Relaxed point defects in GaTe3In2 (P-3m1)

Each is one defect in a periodic cell, named by the atoms that it adds and removes. Nearby atoms may have rearranged, and its site needn't be the most stable one. Unless it was free, the lattice is the bulk crystal's, which may come from another functional.

One interstitial In atom (Ga32In65Te96, charge +1), relaxed in r2SCAN+rVV10:
193
Lattice="16.9448 0 0 8.4724 14.6746 0 0 0 26.2457" pbc="T T T"
Ga 0.007 0.001 1.205
Ga 4.246 0.002 1.204
Ga 8.479 0.003 1.204
Ga 12.715 0.002 1.205
Ga 2.128 3.672 1.205
Ga 6.364 3.671 1.204
Ga 10.596 3.67 1.204
Ga 14.833 3.672 1.204
Ga 4.244 7.338 1.204
Ga 8.481 7.337 1.204
Ga 12.715 7.339 1.204
Ga 16.953 7.34 1.205
Ga 6.361 11.004 1.205
Ga 10.598 11.004 1.205
Ga 14.835 11.008 1.205
Ga 19.07 11.006 1.205
Te 4.241 2.449 2.378
Te 8.476 2.448 2.38
Te 12.711 2.449 2.377
Te 16.949 2.449 2.375
Te 6.358 6.117 2.378
Te 10.595 6.116 2.379
Te 14.83 6.119 2.377
Te 19.066 6.118 2.378
Te 8.475 9.783 2.38
Te 12.713 9.784 2.378
Te 16.948 9.786 2.381
Te 21.184 9.784 2.378
Te 10.595 13.453 2.374
Te 14.831 13.454 2.378
Te 19.065 13.454 2.376
Te 23.302 13.451 2.378
Te 6.384 3.684 5.735
Te 10.555 3.685 5.727
Te 14.82 3.693 5.738
Te 19.067 3.69 5.736
Te 8.472 7.298 5.728
Te 10.606 10.987 5.743
Te 23.282 10.984 5.744
Te 8.472 14.673 5.748
Te 12.734 14.668 5.736
Te 21.157 14.668 5.739
Te 12.71 7.337 5.798
Te 16.943 7.34 5.782
Te 21.178 7.339 5.791
Te 14.828 11.003 5.781
Te 19.059 11.003 5.785
Te 16.945 14.671 5.794
In 4.252 2.456 7.117
In 12.681 2.461 7.111
In 16.942 2.461 7.135
In 8.472 9.749 7.116
In 10.605 13.445 7.133
In 23.28 13.44 7.134
In 8.469 2.451 7.197
In 6.357 6.109 7.192
In 10.58 6.104 7.195
In 14.831 6.113 7.213
In 19.053 6.112 7.206
In 12.712 9.786 7.213
In 16.94 9.782 7.214
In 21.171 9.783 7.214
In 14.822 13.444 7.209
In 19.063 13.445 7.211
In 4.35 2.508 9.886
In 12.597 2.517 9.88
In 16.949 2.508 9.902
In 8.475 9.645 9.883
In 10.648 13.422 9.899
In 23.255 13.428 9.898
In 8.476 2.455 9.974
In 6.364 6.109 9.969
In 10.59 6.113 9.974
In 14.839 6.12 9.991
In 19.065 6.12 9.984
In 12.717 9.789 9.99
In 16.952 9.785 9.992
In 21.178 9.786 9.991
In 14.835 13.448 9.986
In 19.072 13.451 9.988
Te 2.174 1.252 11.265
Te 14.767 1.261 11.256
Te 8.474 12.158 11.251
Te 6.361 1.229 11.402
Te 10.589 1.232 11.401
Te 4.244 4.891 11.399
Te 8.474 4.893 11.411
Te 12.706 4.894 11.404
Te 16.951 4.885 11.422
Te 6.358 8.551 11.402
Te 10.591 8.555 11.405
Te 14.828 8.564 11.422
Te 19.066 8.558 11.423
Te 12.707 12.237 11.422
Te 16.952 12.233 11.418
Te 21.193 12.234 11.421
In 8.473 14.673 13.121
Te 4.232 2.444 14.818
Te 8.475 2.445 14.82
Te 12.717 2.441 14.821
Te 6.355 6.117 14.821
Te 10.597 6.118 14.822
Te 14.833 6.122 14.839
Te 19.064 6.126 14.839
Te 8.472 9.792 14.821
Te 12.717 9.786 14.838
Te 16.947 9.785 14.832
Te 21.179 9.787 14.841
Te 14.834 13.447 14.84
Te 19.063 13.448 14.841
Te 16.948 2.52 14.987
Te 10.655 13.419 14.985
Te 23.247 13.424 14.982
In 8.472 4.893 16.247
In 6.354 1.229 16.252
In 10.588 1.229 16.255
In 2.169 1.253 16.34
In 14.776 1.257 16.343
In 4.241 4.889 16.253
In 12.706 4.889 16.252
In 6.358 8.557 16.256
In 10.586 8.56 16.252
In 14.832 8.564 16.268
In 19.059 8.568 16.269
In 8.474 12.171 16.341
In 16.946 12.223 16.268
In 16.949 5.029 16.359
In 12.826 12.163 16.361
In 21.07 12.167 16.359
In 6.359 1.231 19.029
In 10.598 1.23 19.031
In 4.244 4.891 19.03
In 8.478 4.895 19.024
In 12.71 4.891 19.029
In 6.367 8.562 19.033
In 10.592 8.564 19.03
In 14.84 8.572 19.047
In 19.063 8.569 19.046
In 16.952 12.226 19.045
In 2.14 1.238 19.106
In 14.817 1.237 19.108
In 16.95 4.925 19.127
In 8.481 12.215 19.106
In 12.741 12.219 19.13
In 21.169 12.221 19.127
Te 8.475 0.005 20.449
Te 4.241 7.338 20.448
Te 12.711 7.339 20.447
Te 0.004 0.003 20.491
Te 4.263 0.01 20.502
Te 12.688 0.01 20.505
Te 2.138 3.69 20.503
Te 6.36 3.673 20.454
Te 10.59 3.673 20.454
Te 14.812 3.692 20.502
Te 8.478 7.335 20.456
Te 16.949 7.379 20.511
Te 6.354 10.985 20.504
Te 10.602 10.985 20.503
Te 14.865 10.992 20.514
Te 19.036 10.992 20.508
Te 2.116 1.222 23.868
Te 6.353 1.221 23.867
Te 10.587 1.221 23.865
Te 14.823 1.221 23.87
Te 4.234 4.891 23.866
Te 8.469 4.888 23.862
Te 12.705 4.89 23.866
Te 16.942 4.892 23.866
Te 6.351 8.557 23.865
Te 10.587 8.556 23.867
Te 14.823 8.558 23.865
Te 19.061 8.559 23.865
Te 8.468 12.226 23.869
Te 12.707 12.226 23.866
Te 16.942 12.227 23.864
Te 21.177 12.226 23.865
Ga 4.231 -0.001 25.039
Ga 16.938 -0.001 25.04
Ga 6.348 3.668 25.039
Ga 10.582 3.667 25.038
Ga 14.819 3.67 25.039
Ga 19.056 3.67 25.039
Ga 8.465 7.334 25.039
Ga 12.702 7.336 25.04
Ga 16.938 7.339 25.04
Ga 21.174 7.337 25.04
Ga 10.584 11.003 25.039
Ga 14.821 11.004 25.04
Ga 19.055 11.005 25.04
Ga 23.29 11.003 25.039
Ga 16.939 14.672 25.04
Ga 21.171 14.673 25.04

One interstitial Ga atom (Ga33In64Te96, charge +1), relaxed in r2SCAN+rVV10:
193
Lattice="16.9448 0 0 8.4724 14.6746 0 0 0 26.2457" pbc="T T T"
Ga 4.236 0.004 1.207
Ga 8.472 0.004 1.207
Ga 12.707 0.004 1.207
Ga 16.943 0.003 1.207
Ga 6.354 3.672 1.207
Ga 10.589 3.672 1.207
Ga 14.825 3.672 1.207
Ga 19.062 3.672 1.207
Ga 8.472 7.34 1.207
Ga 12.707 7.34 1.207
Ga 16.944 7.341 1.207
Ga 21.18 7.34 1.207
Ga 10.589 11.008 1.207
Ga 14.826 11.009 1.206
Ga 19.061 11.009 1.207
Ga 23.298 11.009 1.207
Te 4.238 2.449 2.379
Te 8.474 2.449 2.38
Te 12.709 2.449 2.38
Te 16.946 2.448 2.378
Te 6.356 6.117 2.38
Te 10.592 6.117 2.38
Te 14.828 6.117 2.378
Te 19.064 6.117 2.379
Te 8.474 9.785 2.379
Te 12.71 9.785 2.378
Te 16.946 9.786 2.379
Te 21.182 9.786 2.378
Te 10.592 13.454 2.378
Te 14.828 13.455 2.378
Te 19.064 13.455 2.378
Te 23.3 13.455 2.378
Te 0 -0.001 5.79
Te 8.473 -0.001 5.793
Te 12.704 -0.001 5.782
Te 2.123 3.673 5.785
Te 6.367 3.674 5.781
Te 10.581 3.674 5.781
Te 14.826 3.673 5.784
Te 4.237 7.337 5.793
Te 8.473 7.322 5.778
Te 12.71 7.337 5.792
Te 16.945 7.337 5.791
Te 6.353 11 5.784
Te 10.596 10.999 5.783
Te 14.828 11.005 5.791
Te 19.063 11.005 5.791
Te 12.717 14.673 5.781
In 4.241 2.444 7.185
In 8.472 2.441 7.215
In 12.704 2.446 7.185
In 16.945 2.449 7.195
In 6.352 6.113 7.214
In 10.591 6.113 7.214
In 14.828 6.116 7.217
In 19.061 6.116 7.217
In 8.473 9.772 7.181
In 12.713 9.78 7.217
In 16.944 9.781 7.218
In 21.176 9.781 7.217
In 10.597 13.446 7.192
In 14.829 13.446 7.216
In 19.06 13.446 7.217
In 23.292 13.447 7.195
In 4.312 2.492 9.957
In 8.474 2.454 9.989
In 12.636 2.493 9.958
In 16.945 2.487 9.965
In 6.358 6.116 9.989
In 10.59 6.117 9.989
In 14.828 6.125 9.991
In 19.066 6.127 9.991
In 8.474 9.693 9.953
In 12.714 9.784 9.991
In 16.947 9.789 9.991
In 21.178 9.784 9.99
In 10.627 13.437 9.96
In 23.266 13.439 9.963
In 14.834 13.454 9.99
In 19.059 13.455 9.99
Te 2.139 1.236 11.376
Te 6.357 1.224 11.423
Te 10.588 1.225 11.424
Te 14.802 1.239 11.374
Te 4.235 4.897 11.424
Te 8.473 4.896 11.422
Te 12.71 4.898 11.426
Te 16.947 4.899 11.425
Te 6.351 8.561 11.424
Te 10.594 8.562 11.427
Te 14.829 8.566 11.424
Te 19.062 8.566 11.424
Te 8.472 12.2 11.361
Te 12.713 12.231 11.425
Te 16.945 12.231 11.424
Te 21.177 12.23 11.425
Ga 8.479 14.662 13.132
Te 4.244 2.441 14.818
Te 8.474 2.442 14.821
Te 12.707 2.442 14.819
Te 6.358 6.107 14.82
Te 10.589 6.107 14.821
Te 14.825 6.11 14.817
Te 19.069 6.112 14.819
Te 8.474 9.773 14.819
Te 12.709 9.773 14.818
Te 16.947 9.777 14.823
Te 21.184 9.775 14.819
Te 14.833 13.447 14.82
Te 19.063 13.448 14.822
Te 16.949 2.474 14.875
Te 10.619 13.431 14.878
Te 23.281 13.434 14.868
In 2.152 1.236 16.28
In 6.362 1.217 16.254
In 10.585 1.219 16.254
In 14.797 1.237 16.279
In 4.241 4.887 16.253
In 8.472 4.883 16.253
In 12.705 4.888 16.253
In 16.947 4.977 16.29
In 6.353 8.546 16.253
In 10.592 8.546 16.253
In 14.83 8.554 16.255
In 19.062 8.556 16.255
In 8.473 12.182 16.283
In 12.79 12.176 16.291
In 16.947 12.218 16.256
In 21.108 12.179 16.288
In 2.125 1.227 19.049
In 6.358 1.227 19.028
In 10.589 1.228 19.027
In 14.823 1.227 19.048
In 4.242 4.892 19.027
In 8.474 4.892 19.027
In 12.706 4.893 19.027
In 6.358 8.557 19.027
In 10.59 8.557 19.027
In 14.828 8.561 19.031
In 19.066 8.56 19.03
In 16.946 12.232 19.03
In 16.947 4.9 19.061
In 8.473 12.223 19.051
In 12.716 12.226 19.062
In 21.178 12.227 19.059
Te 0 0 20.453
Te 4.241 0 20.461
Te 8.473 0 20.452
Te 12.703 0.001 20.46
Te 2.121 3.673 20.461
Te 6.354 3.668 20.453
Te 10.59 3.669 20.453
Te 14.824 3.673 20.46
Te 4.236 7.337 20.451
Te 8.472 7.336 20.454
Te 12.708 7.337 20.451
Te 16.945 7.35 20.465
Te 6.351 10.999 20.461
Te 10.594 10.999 20.461
Te 14.839 10.999 20.465
Te 19.052 11 20.463
Te 2.118 1.22 23.866
Te 6.354 1.219 23.865
Te 10.59 1.219 23.865
Te 14.826 1.22 23.866
Te 4.235 4.889 23.865
Te 8.472 4.888 23.865
Te 12.708 4.888 23.865
Te 16.944 4.889 23.864
Te 6.353 8.557 23.865
Te 10.59 8.557 23.865
Te 14.826 8.557 23.864
Te 19.062 8.557 23.864
Te 8.472 12.226 23.866
Te 12.709 12.225 23.864
Te 16.945 12.226 23.863
Te 21.18 12.225 23.864
Ga 2.119 3.666 25.037
Ga 6.356 3.665 25.037
Ga 10.592 3.665 25.037
Ga 14.829 3.665 25.037
Ga 4.237 7.334 25.037
Ga 8.474 7.333 25.037
Ga 12.711 7.334 25.037
Ga 16.947 7.334 25.037
Ga 6.355 11.002 25.037
Ga 10.593 11.002 25.037
Ga 14.829 11.002 25.037
Ga 19.064 11.002 25.037
Ga 8.474 14.671 25.037
Ga 12.711 14.67 25.037
Ga 16.947 14.67 25.037
Ga 21.182 14.67 25.037
